Relaxed crystal structures

KSnBr3 (R3c), relaxed in r2SCAN+rVV10:
{"group": "R3c", "cell": {"a": 8.169, "c": 18.829}, "sites": [["K", "6a", 0, 0, 0.28], ["Sn", "6a", 0, 0, 0.0021], ["Br", "18b", 0.0766, 0.3732, 0.0807]]}

AgGeBr3 (R3c), relaxed in r2SCAN+rVV10:
{"group": "R3c", "cell": {"a": 7.093, "c": 20.239}, "sites": [["Ag", "6a", 0, 0, 0.295], ["Ge", "6a", 0, 0, -0.0304], ["Br", "18b", 0.0274, 0.3659, 0.066]]}

NaGeBr3 (R3c), relaxed in r2SCAN+rVV10:
{"group": "R3c", "cell": {"a": 7.04, "c": 20.684}, "sites": [["Na", "6a", 0, 0, 0.29], ["Ge", "6a", 0, 0, -0.015], ["Br", "18b", 0.0137, 0.3236, 0.0463]]}

AgGeBr3 (R3c), relaxed in r2SCAN+rVV10:
{"group": "R3c", "cell": {"a": 6.843, "c": 20.487}, "sites": [["Ag", "6a", 0, 0, 0.29], ["Ge", "6a", 0, 0, -0.0278], ["Br", "18b", -0.0085, 0.3209, 0.0353]]}
